Relaxed structures: Fm-3m SrS(100) on Fm-3m Na2Se(111)

8 cells of SrS(100) on 7 of Na2Se(111), with [01-1] along [1-21]; the film is strained by −2.2% and −3.2% in the plane and +1.1% along its normal. The learned potential PET-MAD placed the film on the substrate, for up to three pairs of terminations. DFT then relaxed up to 6 Å on each side of the interface, with the rest of the substrate held and the rest of the film rigid, and the same atoms of each slab alone.

The interface (70 Na, 48 S, 35 Se and 48 Sr atoms), relaxed in r2SCAN+rVV10:
201
Lattice="0 8.2494 0 -16.6697 -4.1247 0 0 0 50.4" pbc="T T F"
Na -14.284 -2.748 7.667
Na -16.665 1.377 7.667
Na -11.903 1.377 7.667
Na -7.14 1.377 7.667
Na -2.377 1.377 7.667
Na -9.521 5.501 7.667
Na -4.758 5.501 7.667
Se -16.663 -1.374 8.539
Se -11.9 -1.374 8.539
Se -7.138 -1.374 8.539
Se -14.282 2.751 8.539
Se -9.519 2.751 8.539
Se -4.756 2.751 8.539
Se -2.375 6.876 8.539
Na -16.66 -4.118 9.561
Na -14.278 0.006 9.561
Na -9.516 0.006 9.561
Na -4.753 0.006 9.561
Na -11.897 4.131 9.561
Na -7.134 4.131 9.561
Na -2.372 4.131 9.561
Na -11.912 -1.378 11.487
Na -7.149 -1.378 11.487
Na -14.294 2.747 11.487
Na -9.531 2.747 11.487
Na -4.768 2.747 11.487
Na -0.005 2.747 11.487
Na -2.387 6.872 11.487
Se -14.288 0 12.462
Se -9.525 0 12.462
Se -4.763 0 12.462
Se 0 0 12.462
Se -11.907 4.125 12.462
Se -7.144 4.125 12.462
Se -2.381 4.125 12.462
Na -14.288 -2.75 13.434
Na -11.907 1.375 13.434
Na -7.144 1.375 13.434
Na -2.381 1.375 13.434
Na -9.525 5.5 13.434
Na -4.763 5.5 13.434
Na 0 5.5 13.434
Na -14.288 0 15.379
Na -9.525 0 15.379
Na -4.763 0 15.379
Na 0 0 15.379
Na -11.907 4.125 15.379
Na -7.144 4.125 15.379
Na -2.381 4.125 15.379
Se -14.288 -2.75 16.351
Se -11.907 1.375 16.351
Se -7.144 1.375 16.351
Se -2.381 1.375 16.351
Se -9.525 5.5 16.351
Se -4.763 5.5 16.351
Se 0 5.5 16.351
Na -11.907 -1.375 17.323
Na -7.144 -1.375 17.323
Na -14.288 2.75 17.323
Na -9.525 2.75 17.323
Na -4.763 2.75 17.323
Na 0 2.75 17.323
Na -2.381 6.875 17.323
Na -14.288 -2.75 19.267
Na -11.907 1.375 19.267
Na -7.144 1.375 19.267
Na -2.381 1.375 19.267
Na -9.525 5.5 19.267
Na -4.763 5.5 19.267
Na 0 5.5 19.267
Se -11.907 -1.375 20.24
Se -7.144 -1.375 20.24
Se -14.288 2.75 20.24
Se -9.525 2.75 20.24
Se -4.763 2.75 20.24
Se 0 2.75 20.24
Se -2.381 6.875 20.24
Na -14.271 0.001 21.209
Na -9.505 0.001 21.212
Na -4.749 0.002 21.225
Na -0.014 0.001 21.225
Na -11.93 4.126 21.212
Na -7.162 4.126 21.209
Na -2.382 4.133 21.215
Na -11.894 -1.353 23.119
Na -7.137 -1.366 23.145
Na -14.297 2.755 23.146
Na -9.541 2.77 23.118
Na -4.76 2.802 23.126
Na -0.007 2.797 23.125
Na -2.385 6.864 23.197
Se -14.163 0.021 24.109
Se -9.403 0.02 24.13
Se -12.034 4.144 24.13
Se -7.275 4.148 24.108
Se -2.384 4.152 24.115
Se -4.718 0.024 24.152
Se -0.05 0.022 24.151
Na -11.69 1.465 24.949
Na -9.748 5.59 24.949
Na -14.429 -2.655 24.955
Na -16.507 1.46 24.984
Na -7.008 1.472 24.956
Na -2.384 1.472 24.974
Na -4.94 5.588 24.992
Sr -8.666 -0.31 27.547
Sr -12.774 3.814 27.547
S -14.886 -2.386 27.647
S -10.686 -2.379 27.588
Sr -12.87 -0.324 27.6
Sr -4.469 -0.297 27.57
S -10.755 1.746 27.589
S -6.555 1.739 27.648
S -14.948 1.754 27.57
Sr -8.571 3.8 27.602
S -6.493 5.879 27.57
S -2.386 5.889 27.621
Sr -0.302 7.952 27.568
S -2.385 1.733 27.686
Sr -4.427 3.783 27.727
Sr -0.343 3.784 27.726
Sr -14.88 -2.387 30.643
Sr -10.717 -2.375 30.608
S -12.811 -0.312 30.598
S -8.644 -0.313 30.595
S -4.475 -0.307 30.623
Sr -10.724 1.75 30.608
Sr -6.561 1.738 30.644
Sr -14.889 1.762 30.608
S -12.797 3.812 30.595
S -8.63 3.813 30.598
S -4.467 3.809 30.645
S -0.305 3.809 30.644
Sr -6.552 5.887 30.608
Sr -2.386 5.896 30.627
S -0.296 7.942 30.623
Sr -2.386 1.73 30.67
S -14.888 -2.374 33.654
S -10.721 -2.374 33.654
Sr -12.804 -0.312 33.654
Sr -8.637 -0.312 33.654
Sr -4.47 -0.312 33.654
S -14.888 1.75 33.654
S -10.721 1.75 33.654
S -6.553 1.75 33.654
S -2.386 1.75 33.654
Sr -12.804 3.813 33.654
Sr -8.637 3.813 33.654
Sr -4.47 3.813 33.654
Sr -0.302 3.813 33.654
S -6.553 5.875 33.654
S -2.386 5.875 33.654
Sr -0.302 7.937 33.654
Sr -14.888 -2.374 36.698
Sr -10.721 -2.374 36.698
S -12.804 -0.312 36.698
S -8.637 -0.312 36.698
S -4.47 -0.312 36.698
Sr -14.888 1.75 36.698
Sr -10.721 1.75 36.698
Sr -6.553 1.75 36.698
Sr -2.386 1.75 36.698
S -12.804 3.813 36.698
S -8.637 3.813 36.698
S -4.47 3.813 36.698
S -0.302 3.813 36.698
Sr -6.553 5.875 36.698
Sr -2.386 5.875 36.698
S -0.302 7.937 36.698
S -14.884 -2.369 39.726
S -10.717 -2.369 39.726
Sr -12.801 -0.308 39.744
Sr -8.634 -0.308 39.744
Sr -4.466 -0.308 39.744
S -14.884 1.756 39.726
S -10.717 1.756 39.726
S -6.549 1.756 39.726
S -2.382 1.756 39.726
Sr -12.801 3.816 39.744
Sr -8.634 3.816 39.744
Sr -4.466 3.816 39.744
Sr -0.299 3.816 39.744
S -6.549 5.88 39.726
S -2.382 5.88 39.726
Sr -0.299 7.941 39.744
Sr -14.883 -2.371 42.716
Sr -10.716 -2.371 42.716
Sr -14.883 1.754 42.716
Sr -10.716 1.754 42.716
Sr -6.548 1.754 42.716
Sr -2.381 1.754 42.716
Sr -6.548 5.879 42.716
Sr -2.381 5.879 42.716
S -12.8 -0.307 42.759
S -8.632 -0.307 42.759
S -4.465 -0.307 42.759
S -12.8 3.817 42.759
S -8.632 3.818 42.759
S -4.465 3.817 42.759
S -0.297 3.817 42.759
S -0.297 7.942 42.759

The strained slab of Fm-3m SrS(100) alone (48 S and 48 Sr atoms), relaxed in r2SCAN+rVV10:
96
Lattice="0 8.2494 0 -16.6697 -4.1247 0 0 0 28.8" pbc="T T F"
S -14.887 -2.368 6.819
S -10.72 -2.368 6.819
S -14.887 1.757 6.819
S -10.72 1.757 6.819
S -6.552 1.757 6.819
S -2.385 1.757 6.819
S -6.552 5.882 6.819
S -2.385 5.882 6.819
Sr -12.803 -0.306 6.862
Sr -8.636 -0.306 6.862
Sr -4.468 -0.306 6.862
Sr -12.803 3.819 6.862
Sr -8.636 3.819 6.862
Sr -4.468 3.819 6.862
Sr -0.301 3.819 6.862
Sr -0.301 7.943 6.862
Sr -14.89 -2.369 9.832
Sr -10.723 -2.369 9.832
Sr -14.89 1.756 9.832
Sr -10.723 1.756 9.832
Sr -6.556 1.756 9.832
Sr -2.388 1.756 9.832
Sr -6.556 5.88 9.832
Sr -2.388 5.88 9.832
S -12.807 -0.305 9.85
S -8.64 -0.305 9.85
S -4.472 -0.305 9.85
S -12.807 3.819 9.85
S -8.64 3.819 9.85
S -4.472 3.819 9.85
S -0.305 3.819 9.85
S -0.305 7.944 9.85
S -14.891 -2.371 12.877
S -10.724 -2.371 12.877
Sr -12.807 -0.309 12.877
Sr -8.64 -0.309 12.877
Sr -4.473 -0.309 12.877
S -14.891 1.754 12.877
S -10.724 1.754 12.877
S -6.556 1.754 12.877
S -2.389 1.754 12.877
Sr -12.807 3.816 12.877
Sr -8.64 3.816 12.877
Sr -4.473 3.816 12.877
Sr -0.305 3.816 12.877
S -6.556 5.878 12.877
S -2.389 5.878 12.877
Sr -0.305 7.941 12.877
Sr -14.891 -2.371 15.921
Sr -10.724 -2.371 15.921
S -12.807 -0.309 15.921
S -8.64 -0.309 15.921
S -4.473 -0.309 15.921
Sr -14.891 1.754 15.921
Sr -10.724 1.754 15.921
Sr -6.556 1.754 15.921
Sr -2.389 1.754 15.921
S -12.807 3.816 15.921
S -8.64 3.816 15.921
S -4.473 3.816 15.921
S -0.305 3.816 15.921
Sr -6.556 5.878 15.921
Sr -2.389 5.878 15.921
S -0.305 7.941 15.921
S -14.887 -2.366 18.949
S -10.72 -2.366 18.949
S -14.887 1.759 18.949
S -10.72 1.759 18.949
S -6.552 1.759 18.949
S -2.385 1.759 18.949
S -6.552 5.884 18.949
S -2.385 5.884 18.949
Sr -12.804 -0.305 18.967
Sr -8.637 -0.305 18.967
Sr -4.469 -0.305 18.967
Sr -12.804 3.82 18.967
Sr -8.637 3.82 18.967
Sr -4.469 3.82 18.967
Sr -0.302 3.82 18.967
Sr -0.302 7.944 18.967
Sr -14.886 -2.367 21.939
Sr -10.719 -2.367 21.939
Sr -14.886 1.757 21.939
Sr -10.719 1.757 21.939
Sr -6.551 1.757 21.939
Sr -2.384 1.757 21.939
Sr -6.551 5.882 21.939
Sr -2.384 5.882 21.939
S -12.803 -0.304 21.982
S -8.635 -0.304 21.982
S -4.468 -0.304 21.982
S -12.803 3.821 21.982
S -8.635 3.821 21.982
S -4.468 3.821 21.982
S -0.3 3.821 21.982
S -0.3 7.945 21.982
